Relaxed structures: amorphous Si56B25P10Li9 oxide

A learned potential made each cell by melting and quenching, and DFT then relaxed it at 0 K.

A cell of the glass, with its volume free (B9Li3O65P4Si20), relaxed in r2SCAN+rVV10:
101
Lattice="11.2927 0 0 0 11.2927 0 0 0 11.2927" pbc="T T T"
P 0.687 4.008 0.107
O 2.024 4.837 0.066
O 6.064 0.251 0.281
Si 4.505 0.814 0.344
O 2.826 7.047 0.255
O 1.243 2.637 0.685
O 4.354 2.272 0.94
O 11.05 4.694 1.095
Si 5.677 5.073 1.149
Li 11.176 10.634 1.092
O 5.809 6.703 1.254
O 3.885 11.002 1.361
O 1.885 9.202 1.482
O 0.596 6.927 1.608
Si 2.034 7.582 1.581
O 1.397 0.344 1.925
O 7 4.456 1.854
O 4.382 4.552 1.963
Si 1.393 1.943 2.149
B 11.033 5.878 2.096
O 9.66 6.348 2.138
Si 2.559 10.518 2.112
Li 6.278 10.724 2.249
O 9.794 10.888 2.193
O 5.684 8.955 2.333
Si 4.275 2.987 2.494
P 6.166 7.577 2.495
O 7.666 7.466 2.729
O 2.774 2.374 2.847
O 8.632 2.692 2.823
O 0.043 2.313 2.898
O 5.785 2.414 2.948
O 2.95 7.326 2.896
Si 7.146 3.322 3.016
B 8.842 6.766 3.092
O 0.236 5.386 3.361
O 7.575 11.135 3.437
P 9.049 10.971 3.467
Si 9.95 2.344 3.709
O 5.442 6.834 3.697
O 2.893 10.38 3.663
Si 3.899 7.187 4.165
O 4.107 3.737 4.333
O 9.42 9.688 4.334
O 9.665 0.88 4.36
O 9.023 6.551 4.428
O 7.167 3.979 4.5
Si 0.153 4.64 4.739
O 10.299 3.47 4.836
O 1.684 3.984 4.937
O 3.279 5.975 5.081
O 3.998 8.496 5.089
Si 3.569 10.067 5.076
P 3.121 4.43 5.2
O 4.833 11.055 5.303
B 8.825 6.979 5.704
B 9.188 9.484 5.674
O 5.638 2.283 5.973
Si 6.647 3.567 5.96
O 0.011 5.553 6.055
O 8.739 8.279 6.107
O 2.407 10.253 6.179
Si 5.632 0.712 6.363
O 7.189 0.323 6.47
O 5.796 4.818 6.569
O 9.45 10.447 6.592
O 3.313 4.185 6.742
O 8.832 6.045 6.708
O 7.865 3.301 6.953
Si 8.582 0.307 7.292
B 9.136 2.987 7.331
Si 10.239 5.488 7.29
O 9.48 1.663 7.365
O 1.623 8.05 7.54
Si 4.64 4.537 7.646
Si 1.964 9.651 7.607
O 10.016 3.949 7.732
O 4.846 0.525 7.76
O 0.639 10.398 8.154
O 10.861 6.481 8.398
O 3.216 9.897 8.617
O 5.045 3.461 8.847
Si 0.898 7.31 8.81
O 8.176 11.277 8.828
O 4.591 5.661 8.859
Si 4.35 10.957 9.023
O 1.906 6.245 9.483
O 9.667 9.559 9.48
Si 11.241 9.962 9.595
B 5.089 4.61 9.664
O 5.61 10.156 9.671
B 8.542 10.269 9.688
O 0.605 8.478 9.901
O 0.11 3.612 10.102
O 3.823 0.691 10.173
Li 0.306 1.651 10.165
O 0.156 11.133 10.631
B 6.458 10.58 10.657
B 2.263 6.078 10.773
O 7.709 10.041 10.751
O 5.598 4.704 10.888

A cell of the glass, with its volume free (B9Li4O63P3Si20), relaxed in r2SCAN+rVV10:
99
Lattice="10.9241 0 0 0 10.9241 0 0 0 10.9241" pbc="T T T"
O 1.968 4.066 0.1
O 5.247 2.043 0.201
Si 6.553 1.042 0.357
O 7.904 1.897 0.407
O 0.281 7.725 0.437
O 1.013 10.819 0.443
O 5.857 7.34 0.622
O 8.838 8.219 0.635
B 0.092 0.882 0.66
Li 8.585 4.688 0.716
O 4.16 5.439 0.759
O 6.632 4.874 0.871
O 3.637 10.534 0.914
P 5.599 5.866 1.173
O 10.007 0.806 1.528
O 6.165 0.098 1.604
Si 8.941 2.07 1.662
O 9.573 3.502 1.833
B 8.757 7.988 1.949
Si 0.461 7.751 2.018
Si 4.703 10.589 2.137
Si 6.033 7.931 2.2
O 1.547 6.638 2.496
O 7.547 8.202 2.616
O 4.96 9.046 2.611
O 5.523 6.384 2.681
O 9.847 7.497 2.675
O 0.967 9.135 2.748
O 7.951 1.669 2.877
O 1.814 1.506 3.124
O 4.214 0.724 3.246
Li 10.789 3.643 3.332
P 3.058 1.612 3.905
Si 1.52 6.19 4.091
O 3.642 3.032 4.175
O 0.342 5.168 4.274
Si 1.346 9.122 4.33
Si 7.91 2.193 4.366
Li 9.756 6.346 4.379
O 3.032 5.769 4.549
O 7.06 3.561 4.571
O 2.916 9.482 4.553
O 9.46 2.468 4.812
O 1.126 7.603 4.885
B 4.204 6.186 5.069
O 0.427 10.172 5.143
O 7.22 1.035 5.22
O 5.399 9.961 5.247
O 8.331 6.998 5.348
O 5.228 5.312 5.425
O 4.492 7.495 5.363
O 3.075 1.295 5.457
O 8.012 9.527 5.476
Si 4.102 9.057 5.576
B 3.712 2.663 5.701
Si 5.995 3.917 5.743
Si 6.782 10.549 5.815
O 5.094 2.648 6.097
Si 10.143 2.364 6.284
O 0.447 3.381 6.276
P 8.154 8.169 6.272
B 0.416 10.702 6.398
Li 6.66 6.315 6.462
O 3.018 3.521 6.593
O 10.569 0.871 6.669
O 6.905 4.392 7.055
O 9.461 8.462 7.124
O 3.636 9.289 7.112
Si 1.623 3.882 7.232
O 6.961 7.997 7.162
O 9.082 2.877 7.369
O 1.146 10.19 7.433
O 6.636 10.811 7.391
O 1.559 5.47 7.588
Si 2.311 9.272 8.033
Si 7.835 3.543 8.105
O 1.805 7.742 8.14
O 9.217 6.374 8.201
B 9.576 7.72 8.298
B 2.06 6.442 8.406
Si 6.25 0.857 8.56
O 4.648 1.257 8.64
O 6.943 2.319 8.638
O 1.343 3.085 8.645
O 8.362 4.469 9.332
B 9.039 5.685 9.371
O 9.945 8.285 9.44
O 2.838 6.136 9.513
O 2.689 9.902 9.49
O 4.055 3.783 9.578
Si 4.281 2.217 9.865
O 6.593 0.114 9.955
Si 1.44 2.78 10.192
O 2.729 1.599 10.332
Si 3.243 4.911 10.449
O 9.476 6.147 10.563
B 9.897 7.63 10.725
O 0.188 2.032 10.793
Si 2.49 10.809 10.775

A cell of the glass, with its volume free (B9Li3O65P4Si20), relaxed in r2SCAN+rVV10:
101
Lattice="11.33 0 0 0 11.33 0 0 0 11.33" pbc="T T T"
O 6.618 2.249 0.09
O 4.285 3.503 0.127
O 7.608 6.92 0.134
O 10.049 4.266 0.539
Li 3.037 8.465 0.473
O 10.694 6.316 0.674
O 8.377 0.395 0.852
O 5.177 6.225 0.917
O 1.372 9.184 0.921
P 0.899 10.566 1.005
O 8.723 9.084 1.228
O 10.723 10.736 1.287
B 10.721 5.134 1.453
Si 7.776 7.817 1.478
Si 9.167 10.576 1.639
O 6.294 8.316 1.951
O 1.563 11.317 2.224
Si 5.216 7.128 2.254
O 3.709 7.616 2.546
O 8.32 6.806 2.65
O 11.192 4.859 2.668
O 4.022 10.707 3.022
O 8.951 10.841 3.215
O 6.331 11.161 3.275
Si 2.442 10.657 3.432
O 5.853 6.299 3.511
B 5.04 0.061 3.64
O 1.577 6.537 3.745
Si 2.689 7.698 3.813
O 1.979 9.151 3.758
Si 7.435 6.163 3.866
O 7.764 4.602 4.076
Si 0.499 5.394 4.074
Si 7.624 10.707 4.129
O 7.422 9.133 4.484
O 2.234 0.248 4.742
O 4.778 0.944 4.661
O 1.174 4.136 4.853
O 7.954 2.474 5.014
B 8.325 3.791 5.02
O 10.657 5.947 5.035
O 3.601 7.567 5.128
O 7.863 6.951 5.236
B 8.059 8.304 5.358
O 7.815 0.178 5.513
Si 3.426 0.986 5.567
O 2.992 2.51 5.822
B 8.066 1.459 5.913
O 9.221 4.252 5.933
B 9.945 5.408 6.082
Si 1.681 3.385 6.185
O 8.867 8.807 6.339
Si 3.634 7.489 6.743
O 0.478 2.416 6.783
O 3.719 0.244 6.947
O 8.412 1.658 7.218
O 2.408 6.599 7.234
O 5.086 6.867 7.164
O 10.059 5.957 7.314
O 3.444 8.993 7.29
O 2.161 4.269 7.418
Si 8.43 9.012 7.888
O 6.861 8.61 7.969
Si 3.564 10.396 8.037
B 2.223 5.522 8.113
Li 4.03 3.684 8.187
O 7.548 6.105 8.162
Si 6.258 7.123 8.247
O 10.652 0.773 8.258
P 0.241 2.052 8.303
Si 9.012 0.734 8.393
O 8.63 10.516 8.379
Si 9.118 6.376 8.546
O 1.611 1.615 8.811
O 9.276 7.977 8.814
O 4.958 10.37 8.909
O 5.29 2.78 9.089
O 10.871 3.108 9.058
O 2.427 10.732 9.108
O 3.4 5.318 9.152
O 1.204 5.752 9.19
O 5.653 7.006 9.733
O 8.473 1.348 9.805
O 9.529 5.538 9.874
Si 2.334 0.758 10.157
Li 9.536 3.174 10.318
P 2.347 5.718 10.27
Si 5.627 3.254 10.544
P 4.917 10.602 10.454
O 6.508 4.649 10.632
O 3.964 0.48 10.707
O 6.391 11.058 10.693
Si 7.421 0.941 11.018
O 2.316 2.191 11.029
Si 6.212 6.175 11.003
O 2.588 6.945 11.012
O 1.112 0.097 11.094
B 10.045 5.476 11.098
B 2.957 3.338 11.231
O 2.139 4.5 11.227
O 4.563 9.422 11.252

A cell of the glass, with its volume free (B9Li3O65P4Si20), relaxed in r2SCAN+rVV10:
101
Lattice="11.5828 0 0 0 11.5828 0 0 0 11.5828" pbc="T T T"
O 4.818 5.756 0.212
O 6.547 7.845 0.17
P 0.768 7.217 0.42
O 9.77 2.215 0.536
Si 11.34 1.812 0.604
Si 4.324 4.334 0.793
O 0.481 5.722 0.759
Si 8.271 1.899 1.007
O 7.972 0.302 1.206
O 0.546 3.086 1.219
O 11.542 0.406 1.319
O 2.795 4.538 1.262
P 8.588 10.461 1.289
Si 1.229 4.481 1.574
Si 7.113 8.04 1.647
O 1.344 7.894 1.691
O 8.54 7.255 1.807
O 5.338 3.938 1.976
O 7.446 9.614 1.986
O 9.768 10.493 2.23
O 8.005 2.635 2.4
B 11.073 11.3 2.498
O 6.086 7.37 2.692
O 4.214 11.253 2.721
O 0.425 10.261 2.916
Si 1.2 8.893 3.02
O 0.978 4.786 3.115
B 9.022 6.967 3.077
O 10.347 7.112 3.261
O 2.784 9.195 3.273
O 10.765 0.695 3.52
Si 5.376 3.771 3.573
B 7.695 2.388 3.721
P 3.809 10.284 3.718
O 3.841 3.483 3.983
O 6.407 2.645 4.119
Si 6.524 6.63 4.079
O 8.158 6.617 4.093
O 5.896 5.169 4.206
B 11.311 6.953 4.233
O 0.72 7.897 4.232
O 4.99 9.389 4.263
O 10.943 3.207 4.528
Si 10.265 1.722 4.622
O 8.642 1.956 4.588
Si 0.392 4.443 4.582
O 11.312 5.848 5.043
O 3.247 10.837 5.055
O 2.324 1.674 5.167
B 4.849 8.381 5.185
Si 2.956 3.148 5.284
O 5.885 7.492 5.286
O 1.686 4.12 5.497
Si 2.377 0.267 5.935
O 3.716 8.252 5.947
O 10.636 1.076 6.069
O 0.933 11.174 6.129
B 11.2 11.456 6.353
O 3.99 3.288 6.523
O 10.416 10.458 6.885
O 3.445 5.802 7.048
O 3.164 0.486 7.338
Si 3.729 7.372 7.316
O 10.331 7.678 7.266
O 5.903 5.043 7.417
Si 4.358 4.53 7.474
O 7.776 6.94 7.6
O 5.231 7.571 7.882
Si 10.551 9.194 7.855
Si 6.353 6.432 8.135
Si 9.126 7.376 8.384
O 2.69 7.85 8.449
B 2.667 0.943 8.526
O 1.327 0.793 8.741
O 0.323 9.222 8.729
O 9.181 9.05 8.811
O 4.03 4.048 8.98
O 8.228 3.323 9.301
O 5.961 2.257 9.372
O 3.458 1.501 9.476
O 7.977 0.8 9.676
O 6.303 6.262 9.749
O 9.374 6.534 9.683
Si 4.466 2.712 9.796
B 0.84 9.932 9.764
Li 8.499 10.64 9.812
B 0.599 0.695 9.908
P 7.463 2.181 9.864
Li 9.155 4.747 9.863
Si 2.776 8.154 10.033
O 0.172 11.026 10.25
O 2.075 9.599 10.282
O 4.303 8.006 10.518
O 0.296 1.775 10.646
Si 5.463 6.95 10.946
O 1.942 7.088 10.973
Li 9.456 8.013 11.021
O 4.365 3.111 11.338
O 7.269 2.452 11.445
O 11.212 7.958 11.465
O 8.827 9.872 11.52

A cell of the glass, with its volume free (B9Li4O65P3Si21), relaxed in r2SCAN+rVV10:
102
Lattice="11.0905 0 0 0 11.0905 0 0 0 11.0905" pbc="T T T"
O 2.166 5.13 0.028
P 0.668 1.518 0.157
O 2.149 1.428 0.278
Si 7.605 5.297 0.343
O 3.025 9.712 0.449
Si 6.62 2.281 0.476
O 7.365 3.701 0.508
O 7.615 1.052 0.709
Si 10.385 6.391 0.919
Si 7.476 10.276 1.034
O 9.002 5.61 1.111
O 6.428 6.14 1.089
O 10.196 7.956 1.24
Li 3.523 1.957 1.307
O 10.997 1.791 1.415
O 2.297 7.423 1.368
O 7.361 8.612 1.422
O 9.096 10.391 1.38
Si 2.008 5.852 1.489
Li 9.293 1.168 1.684
O 5.532 2.347 1.732
O 4.767 8.154 1.702
Si 3.256 8.684 1.654
O 0.438 5.731 1.878
Si 6.264 7.551 1.886
Si 10.037 9.3 2.093
O 0.408 9.992 2.238
O 6.448 10.706 2.291
O 3.052 5.226 2.547
O 2.803 9.411 3.049
Li 11.051 2.511 3.085
O 2.909 2.679 3.087
Si 5.773 2.518 3.333
O 6.431 7.261 3.48
Si 1.445 10.213 3.461
O 1.859 0.671 3.585
Si 3.481 4.138 3.631
O 9.437 9.107 3.603
O 5.091 3.909 3.739
O 9.566 1.53 3.794
O 7.342 2.622 3.836
Si 6.162 10.888 3.848
O 5.219 1.134 4.006
O 0.387 4.043 4.018
B 2.522 1.742 4.069
O 0.015 7.354 4.354
P 8.312 1.621 4.572
O 5.577 9.592 4.558
O 7.556 0.267 4.658
Si 5.964 8.018 4.819
Si 10.438 8.765 4.827
O 0.627 9.797 4.823
O 2.313 7.282 4.913
B 1.048 6.809 5.021
O 2.989 4.437 5.122
O 4.627 7.297 5.343
O 2.742 2.005 5.364
P 0.285 4.344 5.458
B 3.372 7.124 5.768
O 0.748 5.767 5.875
O 7.146 8.005 5.879
O 8.47 2.086 6.043
B 2.626 3.323 5.984
O 9.918 4.237 5.976
O 9.671 8.62 6.226
O 1.146 3.426 6.34
Si 9.195 3.213 7.031
Si 8.317 8.075 6.977
O 3.156 6.76 7.09
O 3.395 3.393 7.196
Li 4.388 5.095 7.401
O 8.531 6.612 7.611
O 1.795 8.623 7.652
O 6.011 5.603 7.823
O 10.36 2.514 7.898
O 8.148 4.009 7.898
B 3.189 2.263 7.959
B 2.328 7.412 7.973
O 7.901 9.146 8.108
O 4.24 1.446 8.18
Si 7.491 5.5 8.28
O 1.922 1.994 8.422
O 6.616 0.338 8.522
B 1.459 9.621 8.559
O 0.147 10.026 8.58
Si 0.631 2.949 8.687
O 0.948 4.539 8.75
Si 7.758 10.404 9.092
O 9.226 0.008 9.249
O 2.077 6.85 9.179
Si 5.279 0.896 9.264
O 2.45 10.17 9.293
B 10.543 10.823 9.452
Si 1.241 5.662 9.874
O 7.736 5.668 9.889
O 4.532 10.884 10.189
O 5.688 2.125 10.253
O 0.233 2.647 10.251
B 3.314 10.276 10.34
O 10.944 6.239 10.481
O 7.204 9.981 10.538
O 0.113 0.21 10.568

A cell of the glass, with its volume free (B9Li3O65P4Si20), relaxed in r2SCAN+rVV10:
101
Lattice="10.7532 0 0 0 10.7532 0 0 0 10.7532" pbc="T T T"
O 5.57 8.085 0.092
Si 5.476 9.691 0.055
O 6.12 2.031 0.226
Si 5.252 6.474 0.177
O 9.124 9.447 0.442
O 6.539 5.537 0.542
O 8.342 3.561 0.894
O 0.448 5.252 0.964
Li 2.422 7.304 0.961
O 4.123 6.351 1.281
O 2.061 9.181 1.313
B 8.949 2.424 1.364
O 6.192 10.346 1.372
Si 6.619 1.161 1.475
O 8.251 1.265 1.525
Si 7.59 4.842 1.565
O 10.486 7.703 1.622
O 10.286 2.441 1.694
P 9.537 8.915 1.833
O 8.743 5.92 1.852
Si 10.314 6.093 1.991
O 1.602 0.787 2.292
P 1.432 9.996 2.334
O 10.582 9.99 2.354
B 3.848 6.022 2.64
O 6.021 1.778 2.818
Si 0.636 2.04 2.776
O 3.838 4.518 2.784
O 2.482 6.555 2.841
O 8.427 8.736 2.761
O 1.708 3.222 2.885
O 7 4.407 2.99
O 0.083 5.853 3.487
O 4.768 6.667 3.542
P 2.98 3.683 3.747
O 1.883 9.595 3.77
Li 7.296 9.722 3.871
Si 1.578 6.094 4.081
B 6.062 1.672 4.175
O 10.636 1.699 4.215
O 3.653 2.577 4.421
O 8.526 0.293 4.475
Si 6.954 4.216 4.609
B 5.467 6.367 4.635
O 5.681 0.454 4.72
O 2.257 4.711 4.692
O 6.63 2.65 4.945
B 1.402 10.299 4.87
P 9.822 0.63 5.062
O 5.679 5.084 5.115
O 0.045 10.151 5.12
O 8.344 4.761 5.244
O 1.605 7.119 5.309
O 6.065 7.39 5.364
O 2.168 0.451 5.473
Si 5.337 0.054 6.253
O 10.466 5.716 6.319
O 4.67 9.33 6.328
O 9.763 1.091 6.523
Si 0.987 6.577 6.73
Si 5.384 7.921 6.739
Si 9.015 4.893 6.76
O 6.761 0.011 7.04
Si 2.643 0.815 6.99
O 4.246 1.015 6.953
O 9.848 3.543 7.212
O 4.386 6.813 7.317
O 7.375 4.161 7.437
O 0.657 7.985 7.508
O 2.149 5.843 7.609
O 2.002 2.103 7.721
Si 9.538 2.108 7.807
Li 5.668 5.119 7.839
O 6.579 8.278 7.799
O 2.1 10.283 7.798
O 8.658 6.1 7.881
B 7.146 3.092 8.212
Si 7.129 9.738 8.243
O 8.038 2.053 8.419
Si 1.553 8.94 8.478
O 8.716 9.722 8.585
Si 3.238 6.553 8.671
O 5.904 3.043 8.831
B 9.47 6.295 8.932
O 2.891 8.161 8.948
O 10.54 1.663 8.996
Si 1.342 2.099 9.224
O 10.45 5.386 9.234
O 4.627 5.978 9.506
O 6.325 10.233 9.545
O 0.436 9.335 9.601
O 4.132 1.839 9.738
O 9.321 7.396 9.739
Si 9.624 8.966 9.692
B 5.416 2.27 9.847
O 1.419 3.54 9.928
O 2.201 6.091 10.043
B 3.416 0.784 10.241
O 2.053 0.968 10.18
Si 0.971 5.071 10.184
O 4 10.379 10.676
